Relaxed structures: I4/mmm In(101) on Pm-3m LuPd(110)

10 cells of In(101) on 6 of LuPd(110), with [10-1] along [1-11]; the film is strained by +2.0% and +0.6% in the plane and −2.1% along its normal. The learned potential PET-MAD placed the film on the substrate, for up to three pairs of terminations. DFT then relaxed up to 6 Å on each side of the interface, with the rest of the substrate held and the rest of the film rigid, and the same atoms of each slab alone.

The interface (In50Lu30Pd30), relaxed in r2SCAN+rVV10:
110
Lattice="3.3955 4.802 0 -13.582 9.6039 0 0 0 35.84" pbc="T T F"
Lu -3.398 4.789 6.626
Lu -0.002 4.789 6.626
Lu -10.189 9.591 6.626
Lu -6.793 9.591 6.626
Lu -3.398 9.591 6.626
Lu -10.189 14.393 6.626
Pd -1.699 2.385 6.889
Pd -8.49 7.187 6.889
Pd -5.094 7.187 6.889
Pd -1.699 7.187 6.889
Pd -11.885 11.989 6.889
Pd -8.49 11.989 6.889
Pd -5.093 4.794 8.965
Pd -1.698 4.794 8.965
Pd 1.698 4.794 8.965
Pd -11.884 9.596 8.965
Pd -8.489 9.596 8.965
Pd -5.093 9.596 8.965
Lu -0.001 2.394 9.109
Lu -6.792 7.196 9.109
Lu -3.397 7.196 9.109
Lu -0.001 7.196 9.109
Lu -10.188 11.998 9.109
Lu -6.792 11.998 9.109
Lu 0 0 11.461
Pd -1.698 2.401 11.461
Pd 1.698 2.401 11.461
Lu -6.791 4.802 11.461
Lu -3.396 4.802 11.461
Lu 0 4.802 11.461
Pd -8.489 7.203 11.461
Pd -5.093 7.203 11.461
Pd -1.698 7.203 11.461
Lu -10.186 9.604 11.461
Lu -6.791 9.604 11.461
Pd -8.489 12.005 11.461
Lu 0.038 2.409 13.794
Lu -10.162 7.214 13.829
Lu -0.034 7.201 13.804
Lu -10.191 12.013 13.822
Pd -1.687 4.78 13.908
Pd 1.724 4.832 13.883
Lu -6.797 7.213 13.856
Lu -3.394 7.199 13.864
Pd -11.914 9.596 13.94
Pd -8.47 9.625 13.929
Pd -5.099 4.812 13.964
Pd -5.111 9.607 14.041
Pd -1.649 2.413 15.92
Pd -8.507 12.032 16.021
Pd 1.667 2.393 16.093
Pd -5.13 7.194 16.076
Pd -8.461 7.258 16.134
Pd -1.721 7.19 16.15
Lu -10.255 9.652 16.244
Lu -3.317 4.712 16.274
Lu 0.045 4.834 16.252
Lu 3.359 4.807 16.313
Lu -3.378 9.566 16.339
Lu -6.857 9.706 16.364
In -3.6 7.063 18.448
In -6.686 7.136 18.459
In -1.736 2.067 18.591
In 1.59 3.504 18.74
In -9.645 7.852 18.687
In -9.176 11.525 18.657
In -4.615 4.074 19.024
In -1.291 5.199 19.019
In -12.042 9.986 18.985
In -5.254 9.696 19.088
In -7.207 11.186 21.339
In 0.445 2.084 21.361
In 0.943 5.335 21.42
In -4.902 6.144 21.386
In -7.561 7.934 21.367
In -9.939 13.057 21.415
In -2.3 3.814 21.506
In -1.871 7.167 21.454
In -10.204 9.734 21.485
In -4.238 9.328 21.724
In -0.39 0.511 24.095
In -3.106 2.431 24.095
In -0.05 3.872 24.095
In -5.823 4.352 24.095
In -2.767 5.793 24.095
In -8.539 6.273 24.095
In -5.483 7.714 24.095
In -11.255 8.194 24.095
In -8.2 9.634 24.095
In -10.916 11.555 24.095
In -1.165 2.286 26.663
In 1.891 3.727 26.663
In -3.881 4.207 26.663
In -0.825 5.648 26.663
In -6.598 6.128 26.663
In -3.542 7.569 26.663
In -9.314 8.049 26.663
In -6.258 9.489 26.663
In -12.03 9.97 26.663
In -8.975 11.41 26.663
In 0.777 2.156 29.338
In -1.939 4.077 29.338
In 1.117 5.518 29.338
In -4.655 5.998 29.338
In -1.599 7.438 29.338
In -7.372 7.919 29.338
In -4.316 9.359 29.338
In -10.088 9.839 29.338
In -7.032 11.28 29.338
In -9.749 13.201 29.338

The strained slab of I4/mmm In(101) alone (In50), relaxed in r2SCAN+rVV10:
50
Lattice="3.3955 4.802 0 -13.582 9.6039 0 0 0 24" pbc="T T F"
In -1.265 2.293 6.748
In 1.791 3.734 6.748
In -3.981 4.214 6.748
In -0.925 5.655 6.748
In -6.697 6.135 6.748
In -3.642 7.576 6.748
In -9.414 8.056 6.748
In -6.358 9.496 6.748
In -12.13 9.976 6.748
In -9.074 11.417 6.748
In 0.674 2.156 9.44
In -2.042 4.077 9.44
In 1.014 5.518 9.44
In -4.759 5.998 9.44
In -1.703 7.439 9.44
In -7.475 7.919 9.44
In -4.419 9.359 9.44
In -10.191 9.84 9.44
In -7.135 11.28 9.44
In -9.852 13.201 9.44
In -0.442 0.584 11.987
In -3.159 2.505 11.987
In -0.103 3.945 11.987
In -5.875 4.426 11.987
In -2.819 5.866 11.987
In -8.592 6.346 11.987
In -5.536 7.787 11.987
In -11.308 8.267 11.987
In -8.252 9.708 11.987
In -10.968 11.628 11.987
In -1.217 2.36 14.555
In 1.839 3.8 14.555
In -3.934 4.28 14.555
In -0.878 5.721 14.555
In -6.65 6.201 14.555
In -3.594 7.642 14.555
In -9.367 8.122 14.555
In -6.311 9.563 14.555
In -12.083 10.043 14.555
In -9.027 11.483 14.555
In 0.725 2.23 17.229
In -1.991 4.151 17.229
In 1.065 5.591 17.229
In -4.708 6.071 17.229
In -1.652 7.512 17.229
In -7.424 7.992 17.229
In -4.368 9.433 17.229
In -10.141 9.913 17.229
In -7.085 11.353 17.229
In -9.801 13.274 17.229
